Relaxed crystal structures

Sr2Ir3Ga9 (C2/c), relaxed in r2SCAN:
{"group": "C2/c", "cell": {"a": 13.151, "b": 7.553, "c": 10.83, "beta": 114.01}, "sites": [["Sr", "8f", 0.1676, 0.0838, 0.2493], ["Ir", "4c", 0.25, 0.25, 0], ["Ir", "8f", 0.0854, 0.2439, 0.5003], ["Ga", "4e", 0, 0.3781, 0.25], ["Ga", "8f", 0.0604, 0.0895, 0.9302], ["Ga", "8f", 0.0999, 0.4184, 0.0573], ["Ga", "8f", 0.1012, 0.3157, 0.749], ["Ga", "8f", 0.2242, 0.4196, 0.433]]}

SrIrSi3 (I4mm), relaxed in r2SCAN:
{"group": "I4mm", "cell": {"a": 4.285, "c": 9.929}, "sites": [["Sr", "2a", 0, 0, 0], ["Ir", "2a", 0, 0, 0.3511], ["Si", "2a", 0, 0, 0.5924], ["Si", "4b", 0, 0.5, 0.2435]]}

SrNi2Ir3 (P6/mmm), relaxed in r2SCAN:
{"group": "P6/mmm", "cell": {"a": 5.278, "c": 4.028}, "sites": [["Sr", "1a", 0, 0, 0], ["Ni", "2c", "1/3", "2/3", 0], ["Ir", "3g", 0.5, 0, 0.5]]}

SrNi2Ir3 (P6/mmm), relaxed in PBEsol:
{"group": "P6/mmm", "cell": {"a": 5.239, "c": 4.023}, "sites": [["Sr", "1a", 0, 0, 0], ["Ni", "2c", "1/3", "2/3", 0], ["Ir", "3g", 0.5, 0, 0.5]]}

Sr3YIr8 (R3m), relaxed in r2SCAN:
{"group": "R3m", "cell": {"a": 5.42, "c": 26.486}, "sites": [["Sr", "3a", 0, 0, 0], ["Sr", "3a", 0, 0, 0.124], ["Sr", "3a", 0, 0, 0.4969], ["Y", "3a", 0, 0, 0.6232], ["Ir", "3a", 0, 0, 0.3106], ["Ir", "3a", 0, 0, 0.8106], ["Ir", "9b", 0.1646, 0.8354, 0.8963], ["Ir", "9b", 0.1686, 0.8314, 0.392]]}

Sr3YIr8 (P-4m2), relaxed in r2SCAN:
{"group": "P-4m2", "cell": {"a": 5.462, "c": 7.552}, "sites": [["Y", "1a", 0, 0, 0], ["Sr", "1c", 0.5, 0.5, 0.5], ["Sr", "2g", 0, 0.5, 0.2611], ["Ir", "4j", 0.2387, 0, 0.3632], ["Ir", "4k", 0.2378, 0.5, 0.8873]]}
